Relaxed point defects in SiGaTe (R-3m)

Each is one defect in a periodic cell, named by the atoms that it adds and removes. Nearby atoms may have rearranged, and its site needn't be the most stable one. Unless it was free, the lattice is the bulk crystal's, which may come from another functional.

One interstitial Ga atom (Ga17Si16Te16, charge +3), relaxed in r2SCAN+rVV10:
49
Lattice="1.9926 -10.3537 0 -9.9629 -3.4512 0 0 -4.6017 -11.6711" pbc="T T T"
Te -1.935 -12.679 -9.951
Te 0.003 -9.236 -9.971
Te -7.962 -9.243 -9.879
Te -3.962 -9.205 -9.902
Te -1.945 -5.77 -9.911
Te -7.91 -16.111 -9.724
Te -4.005 -16.091 -9.746
Te -5.959 -12.7 -9.707
Ga -1.902 -14.931 -8.618
Ga -8.066 -11.532 -8.599
Ga -3.869 -11.495 -8.631
Ga -0.026 -11.467 -8.597
Ga -5.973 -8.12 -8.613
Ga -1.964 -8.061 -8.624
Ga 0.024 -4.676 -8.555
Ga -5.966 -14.967 -8.366
Si -7.997 -11.523 -6.202
Si -3.941 -11.515 -6.232
Si 0.002 -11.508 -6.194
Si -1.968 -8.065 -6.21
Si -5.966 -8.032 -6.209
Si -3.969 -4.609 -6.206
Si -0.006 -4.599 -6.146
Si -5.971 -14.951 -6.001
Si -5.973 -10.36 -5.685
Si -8.004 -13.795 -5.458
Si -3.947 -13.788 -5.488
Si -1.983 -10.351 -5.498
Si -7.972 -6.925 -5.477
Si -3.969 -6.906 -5.541
Si -0.004 -6.897 -5.483
Si -2.006 -3.439 -5.478
Ga -5.983 -10.345 -3.319
Ga -8.074 -13.817 -3.059
Ga -1.954 -10.392 -3.095
Ga -0.077 -6.929 -3.071
Ga -7.964 -6.836 -3.073
Ga -4 -6.834 -3.13
Ga -5.875 -3.422 -3.091
Ga -2.012 -3.445 -3.064
Te -5.988 -12.61 -1.976
Te -4.036 -9.205 -1.964
Te -7.941 -9.218 -1.941
Te -5.975 -5.711 -1.81
Te -2.028 -5.739 -1.78
Te -0.014 -2.301 -1.786
Te -0.046 -9.182 -1.739
Te -3.979 -2.267 -1.721
Ga -5.974 -10.353 -0.007

Te in place of one Ga atom (Ga15Si16Te17, charge +3), loosely relaxed in r2SCAN+rVV10:
48
Lattice="1.9926 -10.3537 0 -9.9629 -3.4512 0 0 -4.6017 -11.6711" pbc="T T T"
Te -2.199 -5.956 -10.155
Te -7.961 -15.995 -9.967
Te -4.034 -16.155 -9.903
Te -5.988 -12.7 -9.893
Te -1.988 -12.699 -9.929
Te -7.874 -9.298 -9.873
Te -4.026 -9.266 -9.919
Te -0.001 -9.231 -9.92
Ga -2.029 -14.989 -8.64
Ga -3.985 -11.552 -8.599
Ga -0.083 -11.501 -8.578
Ga -2.022 -8.142 -8.607
Te -0.109 -4.628 -8.612
Ga -5.92 -14.951 -8.524
Ga -7.985 -11.633 -8.53
Ga -5.907 -8.035 -8.529
Si -3.963 -11.527 -6.2
Si 0.018 -11.52 -6.186
Si -1.993 -8.079 -6.204
Si -3.959 -4.658 -6.223
Si -5.96 -14.958 -6.125
Si -7.938 -11.541 -6.148
Si -5.932 -8.098 -6.142
Si 0.03 -4.621 -5.871
Si -3.937 -13.815 -5.494
Si -5.953 -10.39 -5.459
Si -1.986 -10.377 -5.482
Si 0.009 -6.961 -5.464
Si -7.909 -6.908 -5.466
Si -3.963 -6.925 -5.455
Si -2.027 -3.453 -5.458
Si -7.971 -13.83 -5.444
Ga -7.968 -13.835 -3.058
Ga -5.947 -10.394 -3.064
Ga -1.996 -10.368 -3.078
Ga -3.957 -6.948 -3.059
Ga -5.965 -3.47 -3.07
Ga -7.991 -6.951 -3.02
Ga -0.018 -6.907 -3.038
Ga -1.989 -3.496 -3.029
Te -5.971 -12.688 -1.795
Te -7.967 -9.255 -1.784
Te -3.983 -9.232 -1.769
Te -0.002 -9.216 -1.808
Te -5.98 -5.779 -1.831
Te -3.98 -2.304 -1.773
Te -0.004 -2.327 -1.777
Te -2.006 -5.774 -1.745
